Relaxed point defects in TaNaAgAuO4 (P2/c)

Each is one defect in a periodic cell, named by the atoms that it adds and removes. Nearby atoms may have rearranged, and its site needn't be the most stable one. Unless it was free, the lattice is the bulk crystal's, which may come from another functional.

Ag in place of one O atom (Ag9Au8Na8O31Ta8, charge -3), loosely relaxed in r2SCAN:
64
Lattice="5.1543 -6.6667 5.2165 5.1543 6.6667 5.2165 -2.8366 0 10.4566" pbc="T T T"
Au 2.214 -2.097 3.891
Ag 2.142 1.103 3.895
O 4.185 -2.161 4.246
O 4.431 0.688 4.672
O -0.564 -0.588 5.783
Ag 1.615 -0.621 6.244
O 6.201 2.212 6.348
Ta 4.751 -5.785 6.455
O 3.443 -4.382 6.51
Na 4.846 -2.569 6.495
Au 1.595 2.256 6.521
Ta 4.896 0.844 6.59
Na 4.869 4.119 6.587
O 3.568 2.181 6.922
O 3.692 -0.755 7.14
O 5.011 -5.828 8.427
O 5.212 0.603 8.54
O -1.306 0.785 8.477
Na 2.843 -4.353 8.676
O 5.392 4.567 8.779
Au 1.001 -1.265 8.912
Au 7.797 -2.773 9.085
Ta 3.564 -0.659 9.112
Ta 4.001 5.85 9.063
Ag 0.685 1.505 9.211
Na 4.223 2.633 9.154
Ag 7.213 0.069 9.338
Ag 5.38 -3.071 9.373
O 3.363 -2.486 9.463
O 2.772 4.428 9.456
O 9.361 0.503 9.794
O 2.786 1.042 9.867
O 4.331 -0.54 10.964
O -1.881 -0.566 11.125
O 4.75 -4.495 11.448
O 4.664 2.342 11.425
Au 6.634 2.296 11.443
Ag 6.663 -1.558 11.527
Na 3.384 4.184 11.739
Ta 3.422 -5.802 11.792
Na 3.469 -2.52 11.757
Ag 0.115 -0.609 11.824
Ta 3.368 0.987 11.776
Au 0.05 2.384 11.851
O 2.136 -4.376 12.01
O 2.061 2.325 12.189
O 8.676 -0.669 12.372
O 2.116 -0.549 12.502
O 3.964 0.662 13.677
O 4.171 4.534 13.916
O 3.943 -2.242 14.029
Na 2.467 -4.118 14.316
Au 5.943 -2.329 14.292
Ta 2.675 -0.833 14.396
Ta 2.825 5.753 14.402
Na 3.039 2.572 14.475
Ag 5.823 0.527 14.569
O 1.786 4.306 14.879
O 7.823 0.532 15.128
O 3.309 -0.687 16.321
O 3.234 -4.449 16.542
Au 5.327 2.282 17.019
Ag 5.274 -1.104 17.153
O 7.327 -0.666 17.719

Ag in place of one O atom (Ag9Au8Na8O31Ta8, charge +2, atomic moments summing to 0.7 μB), loosely relaxed in r2SCAN:
64
Lattice="5.1543 -6.6667 5.2165 5.1543 6.6667 5.2165 -2.8366 0 10.4566" pbc="T T T"
O 0.147 0.674 3.223
Au 2.203 -2.242 3.902
Ag 2.223 0.96 3.898
O 4.169 -2.208 4.227
O 4.306 0.676 4.626
O -0.54 -0.631 5.838
O 6.117 2.209 6.342
Ta 4.817 -5.804 6.515
Na 4.775 -2.572 6.469
Ag 1.492 -0.922 6.462
Ta 4.845 0.836 6.51
Na 4.706 4.101 6.541
Au 1.509 2.142 6.584
O 3.493 -4.434 6.78
O 3.473 2.088 6.944
O 3.528 -0.711 7.191
O 5.33 0.41 8.495
O -1.271 0.716 8.472
Au 7.719 -2.812 8.56
O 5.398 4.483 8.809
Na 3.867 -4.261 9.06
Au 0.975 -2.206 9.119
Ta 3.721 -0.574 9.123
Ag 0.688 1.021 9.14
Ta 4.06 5.796 9.129
Ag 7.359 0.321 9.198
Na 4.192 2.611 9.166
O 2.765 4.429 9.45
O 2.993 -2.293 9.47
O 9.385 0.551 9.831
O 2.7 0.835 9.824
Ag 5.895 -2.353 10.298
O 4.52 -0.581 10.979
O -1.925 -0.64 11.101
O 4.695 -4.411 11.374
O 4.691 2.266 11.444
Au 0.078 2.241 11.641
Au 6.676 2.356 11.7
Ta 3.398 -5.802 11.773
Na 3.25 -2.551 11.759
Ag 0.086 -0.817 11.808
Na 3.358 4.153 11.752
Ta 3.384 0.958 11.869
O 2.067 -4.461 12.051
Ag 6.558 -0.418 12.083
O 2.039 2.249 12.093
O 2.137 -0.596 12.442
O 8.689 -0.629 12.43
O 3.925 0.7 13.713
O 3.98 -2.186 14.012
O 4.167 4.556 14.038
Na 2.545 -4.13 14.329
Au 5.95 -2.276 14.337
Ta 2.638 -0.892 14.362
Ta 2.72 5.774 14.39
Ag 5.912 0.875 14.523
Na 2.939 2.602 14.501
O 1.562 4.346 14.747
O 7.956 0.614 15.079
O 3.21 -0.689 16.287
O 3.268 -4.447 16.548
Ag 5.28 -0.835 16.939
Au 5.252 2.274 17.056
O 7.307 -0.651 17.684

Ag in place of one O atom (Ag9Au8Na8O31Ta8, charge -2, atomic moments summing to 0.7 μB), relaxed in r2SCAN:
64
Lattice="5.1543 -6.6667 5.2165 5.1543 6.6667 5.2165 -2.8366 0 10.4566" pbc="T T T"
O 0.081 0.643 3.173
Au 2.195 -2.153 3.918
Ag 2.388 1.018 3.872
O 4.162 -2.164 4.276
O 4.427 0.718 4.643
O -0.558 -0.58 5.784
O 6.032 -4.413 6.125
Ag 1.527 -0.703 6.337
O 6.227 2.222 6.315
Ta 4.722 -5.764 6.482
Ta 4.896 0.886 6.556
Na 4.892 4.142 6.579
Na 4.798 -2.531 6.714
Au 1.638 2.279 6.675
O 3.4 -4.411 6.757
O 3.621 2.252 6.945
O 3.564 -0.593 7.086
O 5.233 0.556 8.512
O -1.32 0.776 8.492
Au 7.526 -2.478 8.812
O 5.382 4.525 8.807
Na 2.472 -3.973 8.981
Au 1.052 -1.438 9.044
Ta 3.611 -0.651 9.087
Ta 3.998 5.835 9.052
O 3.959 -2.442 9.168
Ag 7.272 0.364 9.231
Na 4.214 2.614 9.183
Ag 0.642 1.366 9.268
Ag 5.527 -3.948 9.41
O 2.759 4.417 9.453
O 9.342 0.601 9.812
O 2.729 1.017 9.88
O 4.358 -0.534 10.943
O -1.917 -0.565 11.102
Ag 6.67 -1.511 11.332
O 4.634 2.31 11.448
O 4.793 -4.498 11.615
Au 6.603 2.273 11.604
Na 3.584 -2.518 11.694
Na 3.361 4.178 11.746
Ta 3.419 -5.807 11.803
Ag 0.097 -0.677 11.782
Ta 3.326 0.965 11.789
Au 0.014 2.394 11.845
O 2.178 -4.321 11.902
O 2.011 2.301 12.206
O 8.631 -0.651 12.382
O 2.102 -0.577 12.506
O 3.95 0.643 13.683
O 4.107 4.551 13.932
O 3.959 -2.246 14.012
Na 2.492 -4.099 14.32
Au 5.947 -2.358 14.292
Ta 2.675 -0.875 14.395
Ag 5.892 0.496 14.435
Na 2.938 2.599 14.445
Ta 2.747 5.736 14.413
O 1.639 4.355 14.877
O 7.915 0.615 15.053
O 3.252 -0.686 16.314
Au 5.359 2.312 16.938
Ag 5.289 -0.944 17.003
O 7.316 -0.617 17.688

Ag in place of one Ta atom (Ag9Au8Na8O32Ta7, charge -4), loosely relaxed in r2SCAN:
64
Lattice="5.1543 -6.6667 5.2165 5.1543 6.6667 5.2165 -2.8366 0 10.4566" pbc="T T T"
O 0.267 0.542 3.555
Au 2.226 -2.307 3.851
Ag 2.281 0.856 3.892
O 4.184 4.366 4.303
O 4.299 0.668 4.588
O -0.553 -0.714 5.89
Ag 4.731 -5.529 6.508
Na 4.803 -2.488 6.527
Ag 1.493 -1.236 6.523
Ta 4.816 0.876 6.525
Na 4.809 4.154 6.522
Au 1.495 2.229 6.55
O 3.485 2.204 6.826
O 3.296 -3.906 7.13
O 3.547 -0.623 7.214
O -1.224 0.608 8.455
O 5.306 0.669 8.456
O 5.406 4.352 8.749
O 5.377 -2.186 8.872
Na 4.173 -4.184 9.133
Ta 4.01 -0.892 9.13
Ag 7.335 0.816 9.073
Na 4.073 2.556 9.13
Ta 4.142 5.824 9.051
Au 0.706 -2.279 9.155
Au 7.361 -2.307 9.2
Ag 0.762 0.909 9.214
O 9.344 0.57 9.463
O 2.693 -2.163 9.565
O 2.826 4.366 9.598
O 2.834 0.664 9.831
O -1.792 -0.815 10.953
O 4.616 -0.659 11.045
O 4.687 -4.487 11.443
O 4.682 2.191 11.36
Ag 6.63 -0.749 11.738
Au 0.123 2.462 11.713
Na 3.379 4.104 11.747
Ta 3.391 -5.923 11.751
Na 3.399 -2.603 11.755
Ag 0.123 -0.74 11.759
Ta 3.4 0.889 11.758
Au 6.636 2.475 11.817
O 2.097 -4.481 12.041
O 2.09 2.177 12.129
O 2.149 -0.663 12.445
O 8.536 -0.861 12.544
O 3.936 0.656 13.68
O 3.92 4.367 13.901
O 4.051 -2.165 13.969
Ag 6.01 0.907 14.288
Na 2.626 -4.183 14.385
Au 6.038 -2.282 14.378
Ta 2.713 -0.895 14.358
Na 2.678 2.555 14.365
Ta 2.613 5.826 14.439
O 1.37 -2.2 14.649
O 8 0.614 15.043
O 3.21 -0.633 16.282
O 3.453 -3.938 16.426
O 3.295 2.21 16.647
Au 5.284 2.238 16.942
Ag 5.254 -1.179 17.007
O 7.311 -0.708 17.597

Ag in place of one Ta atom (Ag9Au8Na8O32Ta7, charge -3, atomic moments summing to 0.9 μB), loosely relaxed in r2SCAN:
64
Lattice="5.1543 -6.6667 5.2165 5.1543 6.6667 5.2165 -2.8366 0 10.4566" pbc="T T T"
O 0.289 0.545 3.627
Au 2.209 -2.304 3.876
Ag 2.302 0.859 3.919
O 4.191 4.367 4.286
O 4.313 0.668 4.595
O -0.561 -0.721 5.91
Ag 4.789 -5.672 6.525
Na 4.808 -2.52 6.527
Ag 1.492 -0.96 6.528
Ta 4.818 0.887 6.528
Au 1.5 2.248 6.547
Na 4.795 4.166 6.523
O 3.485 2.209 6.831
O 3.409 -4.114 7.048
O 3.55 -0.64 7.202
O -1.23 0.619 8.454
O 5.292 0.669 8.459
O 5.395 -2.185 8.849
O 5.392 4.355 8.764
Na 4.189 -4.179 9.131
Au 0.727 -2.275 9.119
Ta 4.03 -0.897 9.13
Ag 7.314 0.842 9.08
Na 4.057 2.557 9.137
Ta 4.154 5.834 9.089
Au 7.375 -2.299 9.169
Ag 0.778 0.858 9.172
O 2.716 -2.199 9.504
O 2.816 4.395 9.554
O 2.837 0.649 9.831
O -1.854 -0.726 10.979
O 4.615 -0.669 11.049
O 4.692 -4.474 11.442
O 4.706 2.184 11.399
Ag 0.105 -0.763 11.745
Ag 6.651 -0.748 11.748
Au 0.066 2.334 11.722
Na 3.367 4.101 11.747
Ta 3.39 -5.884 11.756
Na 3.398 -2.596 11.756
Ta 3.397 0.879 11.756
Au 6.696 2.358 11.786
O 2.089 -4.467 12.047
O 2.056 2.162 12.092
O 2.148 -0.675 12.443
O 8.605 -0.714 12.52
O 3.93 0.645 13.677
O 3.93 4.391 13.936
O 4.029 -2.195 14.022
Ag 5.997 0.866 14.313
Na 2.584 -4.176 14.377
Au 6.019 -2.276 14.393
Ta 2.695 -0.898 14.358
Na 2.686 2.557 14.36
Ta 2.599 5.833 14.413
O 1.351 -2.195 14.672
O 8 0.625 15.056
O 3.214 -0.642 16.293
O 3.351 -4.131 16.475
O 3.291 2.224 16.65
Au 5.278 2.264 16.937
Ag 5.262 -0.892 16.985
O 7.312 -0.708 17.588
O 6.487 0.571 19.881

Ta in place of one O atom (Ag8Au8Na8O31Ta9, charge +1), loosely relaxed in r2SCAN:
64
Lattice="5.1543 -6.6667 5.2165 5.1543 6.6667 5.2165 -2.8366 0 10.4566" pbc="T T T"
O 0.197 0.771 3.212
Au 2.322 -2.225 3.89
Ag 2.267 1.137 3.923
O 4.328 0.698 4.661
O -0.411 -0.5 5.816
O 6.117 2.237 6.299
Ag 1.584 -0.795 6.399
Ta 4.932 -5.766 6.469
Na 4.941 -2.59 6.515
Ta 4.873 0.846 6.532
Au 1.516 2.265 6.532
Na 4.845 4.104 6.518
O 3.554 -4.457 6.628
O 3.474 2.073 6.969
O 3.596 -0.84 7.061
O -1.169 0.77 8.368
O 5.199 0.5 8.524
Na 3.545 -4.338 8.824
O 5.506 4.472 8.836
Ta 3.626 -0.635 8.96
Au 0.927 -2.156 9.067
Ta 4.193 5.812 9.112
Au 7.238 -2.627 9.185
Ag 0.722 1.096 9.2
Na 4.228 2.579 9.168
Ag 7.274 0.288 9.38
O 2.924 -2.368 9.519
O 2.895 4.461 9.492
O 9.47 0.594 9.766
O 2.711 0.87 9.904
Ta 5.068 -2.357 10.566
O -1.876 -0.637 11.027
O 4.255 -0.726 11.108
O 4.629 -4.172 11.163
O 4.751 2.155 11.422
Au 6.732 2.198 11.594
Na 2.216 -2.422 11.727
Na 3.59 4.167 11.742
Ta 3.367 -5.843 11.753
Ag 7.033 -1.356 11.838
Ta 3.312 1.001 11.839
Au 0.172 2.471 11.81
Ag 0.011 -0.506 11.915
O 2.045 -4.53 12.084
O 2.148 2.437 12.209
O 8.921 -0.629 12.431
O 2.016 -0.417 12.573
O 3.96 0.694 13.701
O 4.056 -2.166 14.038
O 4.126 4.563 13.978
Na 2.707 -4.096 14.324
Ag 5.999 0.656 14.294
Ta 2.67 5.77 14.343
Au 6.05 -2.287 14.364
Ta 2.757 -0.837 14.416
Na 2.888 2.606 14.463
O 1.454 -2.202 14.633
O 1.515 4.385 14.663
O 7.986 0.558 15.05
O 3.259 -0.648 16.329
O 3.391 -4.429 16.547
Au 5.238 2.17 17.02
Ag 5.254 -1.289 17.143
O 7.383 -0.649 17.595

Ta in place of one O atom (Ag8Au8Na8O31Ta9, charge +3), loosely relaxed in r2SCAN:
64
Lattice="5.1543 -6.6667 5.2165 5.1543 6.6667 5.2165 -2.8366 0 10.4566" pbc="T T T"
O 0.176 0.755 3.206
Au 2.32 -2.239 3.79
Ag 2.239 0.972 3.902
O 4.295 0.624 4.618
O -0.445 -0.589 5.785
Na 4.854 -2.616 6.334
O 6.053 2.191 6.289
Ag 1.543 -0.966 6.418
Ta 4.93 -5.764 6.464
Ta 4.843 0.776 6.478
Au 1.467 2.111 6.532
Na 4.786 4.099 6.526
O 3.548 -4.434 6.611
O 3.406 1.918 6.971
O 3.576 -0.951 7.119
O -1.141 0.686 8.371
O 5.292 0.435 8.477
Na 3.497 -4.299 8.832
O 5.498 4.484 8.782
Ta 3.756 -0.658 8.973
Ag 7.424 0.533 9.105
Na 4.24 2.568 9.116
Ta 4.16 5.799 9.064
Ag 0.786 0.944 9.199
Au 0.965 -2.218 9.28
O 2.858 4.432 9.354
Au 7.281 -2.394 9.72
O 9.523 0.615 9.747
O 3.029 -2.314 9.809
O 2.813 0.748 9.932
Ta 4.986 -2.388 10.781
O -1.88 -0.63 11.057
O 4.604 -4.28 11.227
O 4.607 -0.625 11.287
O 4.762 2.251 11.388
Au 6.739 2.365 11.554
Na 3.577 4.181 11.733
Ta 3.374 -5.913 11.757
Ag 0.063 -0.457 11.834
Au 0.164 2.483 11.793
Ag 6.772 -0.415 11.863
Ta 3.35 1.085 11.865
Na 2.031 -2.548 11.954
O 1.982 -4.682 12.103
O 2.133 2.463 12.179
O 8.833 -0.604 12.375
O 2.102 -0.411 12.471
O 3.949 0.757 13.722
O 4.066 -2.172 13.824
O 4.182 4.531 14.06
Au 6.047 -2.269 14.191
Na 2.821 -4.133 14.313
Ta 2.78 -0.854 14.326
Ta 2.698 5.744 14.363
O 1.472 -2.225 14.469
Ag 5.944 0.735 14.463
Na 2.815 2.619 14.48
O 1.467 4.405 14.692
O 7.978 0.546 15.047
O 3.253 -0.728 16.26
O 3.388 -4.397 16.588
Ag 5.318 -1.093 16.951
Au 5.175 2.062 17.04
O 7.385 -0.738 17.619

Ta in place of one O atom (Ag8Au8Na8O31Ta9, charge +5), loosely relaxed in r2SCAN:
64
Lattice="5.1543 -6.6667 5.2165 5.1543 6.6667 5.2165 -2.8366 0 10.4566" pbc="T T T"
O 0.287 0.786 3.216
Au 2.402 -2.283 3.775
Ag 2.294 0.941 3.924
O 4.155 4.441 4.344
O 4.353 0.594 4.6
O -0.417 -0.463 5.816
Na 4.733 -2.633 6.237
Ag 1.552 -0.946 6.341
O 6.143 2.075 6.387
Ta 4.915 -5.746 6.464
Ta 4.94 0.665 6.549
Au 1.559 1.966 6.567
Na 5.114 4.113 6.588
O 3.521 -4.455 6.734
O 3.517 1.804 7.003
O 3.545 -0.911 7.056
O -1.243 0.635 8.34
O 5.307 0.121 8.491
Au 0.788 -2.29 8.895
O 5.578 4.491 8.863
Na 3.933 -4.226 9.004
Ta 3.572 -0.683 8.957
Na 4.255 2.618 9.067
Ta 4.274 5.854 9.085
Ag 0.65 0.864 9.161
O 2.796 -2.361 9.324
Ag 7.344 0.439 9.286
O 2.968 4.484 9.509
O 9.459 0.654 9.772
O 2.702 0.789 9.782
Au 7.349 -2.275 10.526
O 4.319 -0.946 10.895
O -1.875 -0.597 10.987
O 4.675 -4.213 11.339
O 4.764 2.157 11.281
Na 1.851 -2.432 11.475
Au 6.729 2.378 11.571
Ta 3.236 -5.955 11.735
Au 0.147 2.495 11.71
Na 3.621 4.18 11.73
Ta 5.035 -2.421 11.801
Ta 3.301 1.083 11.754
Ag 0.004 -0.385 11.856
O 2.095 -4.476 12.085
O 2.13 2.461 12.098
Ag 6.796 -0.23 12.191
O 8.988 -0.648 12.415
O 2.074 -0.423 12.402
O 4.264 -2.131 13.549
O 3.964 0.725 13.582
O 3.971 4.459 13.995
Na 2.77 -4.16 14.273
Au 6.204 -2.178 14.299
Ta 2.692 -0.757 14.273
O 1.571 -2.253 14.409
Ta 2.58 5.732 14.375
Ag 5.947 1.088 14.458
Na 2.661 2.601 14.454
O 8.021 0.624 14.998
O 3.294 -0.814 16.156
O 3.364 -4.363 16.565
Ag 5.276 -1.073 16.903
Au 5.266 2.044 17.117
O 7.268 -0.727 17.584

Ta in place of one O atom (Ag8Au8Na8O31Ta9, charge +7), loosely relaxed in r2SCAN:
64
Lattice="5.1543 -6.6667 5.2165 5.1543 6.6667 5.2165 -2.8366 0 10.4566" pbc="T T T"
O 0.984 1.459 1.972
Ta 2.056 -0.319 2.161
O 0.645 -1.076 3.327
Au 2.268 -2.131 4.151
Ag 2.433 1.781 4.226
O 4.164 4.558 4.248
O 4.209 -2.417 4.462
O 4.175 0.624 4.732
O -0.585 -0.74 5.753
O 6.09 2.207 6.234
Ta 4.47 -5.797 6.313
Na 4.712 4.074 6.434
Ag 1.458 -0.745 6.577
Ta 4.784 0.879 6.643
Na 4.872 -2.491 6.689
Au 1.507 2.249 6.685
O 3.518 -4.321 6.858
O 3.476 2.247 6.922
O 3.502 -0.647 7.266
O -1.25 0.625 8.424
O 5.263 0.642 8.546
Au 0.791 -2.457 8.838
O 5.368 -2.168 8.965
Ag 7.329 0.831 9.112
Na 3.86 2.449 9.098
Na 4.053 -4.041 9.164
Au 7.332 -2.126 9.216
Ta 3.962 -0.88 9.162
Ag 0.756 0.755 9.172
Ta 3.831 5.825 9.22
O 2.699 -2.292 9.449
O 2.749 4.355 9.394
O 9.495 0.726 9.697
O 2.731 0.595 9.916
O -1.74 -0.739 11.052
O 4.525 -0.578 11.124
O 4.731 2.376 11.272
O 4.748 -4.59 11.412
Ag 1.103 -2.154 11.407
Ta 3.376 -5.812 11.75
Ta 3.51 1.036 11.693
Au 6.69 2.393 11.657
Na 3.281 4.103 11.667
Ag 6.597 -0.717 11.764
Na 4.004 -2.593 11.858
O 2.048 2.278 11.943
O 2.048 -4.502 11.978
Au 0.099 2.161 11.962
O 8.768 -0.56 12.418
O 1.135 -0.53 12.77
O 3.628 0.55 13.557
O 3.958 4.319 13.851
O 3.905 -2.12 14.075
Na 2.667 -4.074 14.175
Ta 2.749 5.683 14.199
Au 5.878 -2.221 14.314
Ag 5.773 0.904 14.286
Na 2.654 2.495 14.4
Ta 2.488 -0.887 14.503
O 7.994 0.683 14.899
O 3.145 -0.655 16.311
Au 5.204 2.076 16.943
Ag 5.209 -0.883 16.958
O 7.295 -0.699 17.595

Ta in place of one O atom (Ag8Au8Na8O31Ta9, charge -1), relaxed in r2SCAN:
64
Lattice="5.1543 -6.6667 5.2165 5.1543 6.6667 5.2165 -2.8366 0 10.4566" pbc="T T T"
Ta 1.247 -1.173 2.627
Ag 1.508 1.359 3.783
Au 2.382 -3.181 4.014
O 4.078 4.485 4.213
O 4.354 0.601 4.59
Ag 1.896 -0.843 5.422
O -0.647 -0.669 5.951
Na 3.655 4.239 6.385
Ta 4.671 -5.627 6.499
Ta 4.81 0.874 6.477
Na 4.934 -2.472 6.568
Au 1.465 2.127 6.565
O 3.422 2.114 6.86
O 3.541 -4.21 7.017
O 3.504 -0.673 7.172
O 4.986 4.356 8.07
O 5.31 0.604 8.416
O -1.255 0.593 8.577
O 5.275 -2.211 8.865
Au 0.737 -2.302 9.148
Au 7.245 -2.272 9.108
Ta 3.953 -0.803 9.061
Ag 7.33 0.726 9.128
Na 4.244 2.542 9.116
Ag 0.794 0.807 9.223
Ta 4.116 5.887 9.227
Na 3.892 -3.992 9.265
O 2.68 -2.157 9.566
O 2.961 4.4 9.565
O 2.845 0.723 9.819
O 9.388 0.672 9.85
O 4.637 -0.538 10.989
O -2.077 -0.685 11.211
O 4.726 2.321 11.417
O 4.652 -4.444 11.544
Ta 3.39 -5.839 11.839
Na 3.687 -2.459 11.813
Ta 3.451 0.94 11.787
Au 0.097 2.251 11.761
Au 6.701 2.505 11.79
Na 3.361 4.119 11.802
Ag 0.695 -1.906 11.879
Ag 6.537 -0.446 11.893
O 2.065 -4.485 12.14
O 2.058 2.219 12.089
O 2.324 -0.616 12.478
O 8.546 -0.276 12.581
O 4.031 0.812 13.663
O 4.24 -2.084 14.007
O 3.91 4.414 14.091
Na 2.971 -4.043 14.365
Au 6.167 -2.142 14.39
Ta 2.793 -0.84 14.42
Ag 6.019 1.079 14.411
Na 2.587 2.555 14.393
Ta 2.637 5.768 14.44
O 1.755 -2.27 14.802
O 8.059 0.739 15.086
O 3.314 -0.619 16.362
O 3.284 -4.443 16.62
O 3.249 2.215 16.611
Ag 5.304 -0.829 16.992
Au 5.218 2.145 17.045
O 7.265 -0.667 17.761

Ta in place of one O atom (Ag8Au8Na8O31Ta9, charge -3), loosely relaxed in r2SCAN:
64
Lattice="5.1543 -6.6667 5.2165 5.1543 6.6667 5.2165 -2.8366 0 10.4566" pbc="T T T"
O 0.188 0.747 3.249
Au 2.305 -2.249 4.02
Ag 2.045 1.459 4.477
O 4.28 0.612 4.619
O -0.434 -0.408 5.829
Ta 4.948 -5.812 6.529
Na 4.88 -2.598 6.516
Ta 4.898 0.933 6.461
Na 5.083 4.129 6.477
O 3.555 -4.51 6.685
Ag 1.572 -0.187 6.836
O 3.871 2.354 6.958
O 3.776 -0.71 7.109
Au 1.604 2.601 7.084
O 3.886 5.925 7.235
O -1.284 0.735 8.307
O 5.428 0.717 8.389
Na 3.33 -4.214 8.835
Au 7.135 -2.65 8.848
Au 0.824 -2.032 8.911
Ta 4.152 -0.67 9.04
O 5.507 4.444 8.962
O 2.803 -2.096 9.181
Na 4.228 2.572 9.169
Ta 4.203 5.81 9.168
Ag 0.725 1.224 9.269
O 2.919 4.45 9.606
Ag 7.19 -0.071 9.678
O 9.458 0.602 9.818
O 2.952 0.718 9.823
Ta 5.293 -2.594 10.665
O 4.112 -4.073 10.944
O -1.843 -0.616 10.98
O 4.292 -0.966 11.169
Na 2.385 -2.511 11.45
O 4.745 2.047 11.427
Au 6.726 2.053 11.63
Ta 3.312 -5.762 11.705
Ag 0.084 -0.59 11.72
Ta 3.322 0.816 11.746
Au 0.161 2.385 11.806
Na 3.597 4.108 11.755
Ag 6.998 -1.27 12.103
O 2.161 2.29 12.098
O 1.951 -4.528 12.238
O 2.011 -0.582 12.504
O 3.904 0.608 13.656
O 4.004 4.522 13.948
O 4 -2.243 14.068
Ag 5.922 0.533 14.273
Na 2.656 2.576 14.274
Ta 2.604 5.813 14.273
Na 2.676 -4.133 14.361
Ta 2.71 -0.901 14.411
Au 6.021 -2.411 14.486
O 1.446 4.44 14.613
O 1.425 -2.274 14.735
O 7.906 0.524 14.997
O 3.324 -0.68 16.251
O 3.375 2.217 16.329
O 3.359 -4.43 16.584
Au 5.245 2.164 16.844
Ag 5.28 -1.1 17.008
O 7.327 -0.675 17.537

Ta in place of one O atom (Ag8Au8Na8O31Ta9, charge +2, atomic moments summing to 0.8 μB), loosely relaxed in r2SCAN:
64
Lattice="5.1543 -6.6667 5.2165 5.1543 6.6667 5.2165 -2.8366 0 10.4566" pbc="T T T"
O 0.224 0.778 3.225
Au 2.366 -2.274 3.771
Ag 2.25 0.917 3.924
O 4.182 4.379 4.317
O 4.303 0.541 4.592
O -0.413 -0.524 5.817
Na 4.79 -2.624 6.344
Ag 1.608 -0.969 6.327
O 6.123 2.04 6.302
Ta 4.869 -5.765 6.483
Ta 4.856 0.666 6.507
Au 1.549 2.027 6.574
Na 4.92 4.045 6.563
O 3.502 -4.434 6.732
O 3.526 1.938 6.904
O 3.62 -0.911 7.13
O -1.278 0.625 8.414
O 5.248 0.354 8.486
O 5.561 4.478 8.779
Na 3.541 -4.305 8.959
Au 1.096 -1.643 9.041
Ta 3.622 -0.728 9.083
Na 4.372 2.547 9.11
Ta 4.203 5.785 9.099
Ag 7.317 0.483 9.233
Ag 0.684 1.251 9.198
O 4.377 -2.435 9.531
O 3.024 4.381 9.551
O 9.406 0.627 9.811
O 2.835 0.931 9.815
Au 7.302 -2.299 10.307
O -1.956 -0.64 11.064
O 4.248 -0.615 11.088
O 4.65 -4.379 11.438
O 4.744 2.262 11.42
Ta 4.88 -2.449 11.459
Ag -0.022 -0.319 11.732
Au 6.705 2.379 11.659
Au 0.104 2.537 11.747
Ta 3.314 -5.982 11.785
Na 1.727 -2.426 11.762
Ta 3.272 1.135 11.764
Na 3.642 4.195 11.808
O 2.064 -4.551 11.997
Ag 6.688 -0.333 12.036
O 2.072 2.529 12.143
O 8.872 -0.627 12.449
O 1.951 -0.281 12.464
O 3.91 -2.158 13.191
O 3.943 0.714 13.629
Au 6.24 -2.462 13.981
O 4.022 4.482 14.083
Na 2.707 -4.176 14.248
Ta 2.742 -0.834 14.218
O 1.514 -2.266 14.435
Ta 2.63 5.674 14.389
Ag 5.908 0.707 14.466
Na 2.729 2.578 14.476
O 7.951 0.495 15.051
O 3.303 -0.825 16.112
O 3.328 -4.386 16.55
Ag 5.349 -1.168 16.756
Au 5.237 1.975 17.026
O 7.292 -0.758 17.618

Ta in place of one O atom (Ag8Au8Na8O31Ta9, charge +4, atomic moments summing to 0.7 μB), loosely relaxed in r2SCAN:
64
Lattice="5.1543 -6.6667 5.2165 5.1543 6.6667 5.2165 -2.8366 0 10.4566" pbc="T T T"
O 0.252 0.738 3.22
Au 2.362 -2.305 3.793
Ag 2.26 1.097 3.877
O 4.085 4.467 4.26
O 4.279 0.601 4.604
O -0.375 -0.528 5.831
Na 4.761 -2.611 6.297
Ta 4.882 -5.758 6.492
Ag 1.639 -0.989 6.455
Ta 4.945 0.781 6.55
Na 4.708 4.072 6.515
Au 1.589 2.067 6.554
O 3.531 -4.435 6.789
O 3.535 1.991 6.887
O 3.699 -0.841 7.242
O -1.18 0.61 8.395
O 5.416 0.552 8.476
O 5.543 4.485 8.812
Au 0.821 -2.319 8.998
Ag 7.486 0.803 9.044
Na 3.961 -4.194 9.083
Ta 4.043 -0.831 9.122
Ag 0.814 0.692 9.143
Na 4.273 2.583 9.117
Ta 4.239 5.835 9.115
O 2.838 -2.254 9.43
Au 6.534 -2.265 9.443
O 2.946 4.452 9.541
O 2.927 0.61 9.813
O 9.478 0.672 9.785
O -1.969 -0.668 11.067
O 4.515 -0.768 11.224
O 4.767 2.192 11.377
O 4.701 -4.298 11.467
Na 1.926 -2.458 11.582
Ag 6.881 -0.409 11.57
Au 6.731 2.342 11.686
Au 0.135 2.452 11.716
Ta 3.302 -5.977 11.793
Ta 3.332 1.044 11.771
Na 3.616 4.165 11.764
Ag -0.041 -0.463 11.863
Ta 5.02 -2.47 11.953
O 2.071 -4.558 12.088
O 2.111 2.416 12.054
O 2.035 -0.422 12.431
O 8.83 -0.613 12.455
O 3.947 0.686 13.63
O 4.174 -2.203 13.654
O 3.992 4.431 14.045
Na 2.813 -4.166 14.301
Ta 2.627 -0.739 14.31
Ag 6.033 0.91 14.292
Au 6.163 -2.209 14.369
Na 2.627 2.611 14.404
Ta 2.577 5.688 14.41
O 1.537 -2.274 14.453
O 8.055 0.611 15.049
O 3.269 -0.743 16.184
O 3.345 -4.391 16.597
O 3.299 2.168 16.627
Au 5.257 2.081 16.939
Ag 5.242 -1.104 17.014
O 7.297 -0.74 17.612
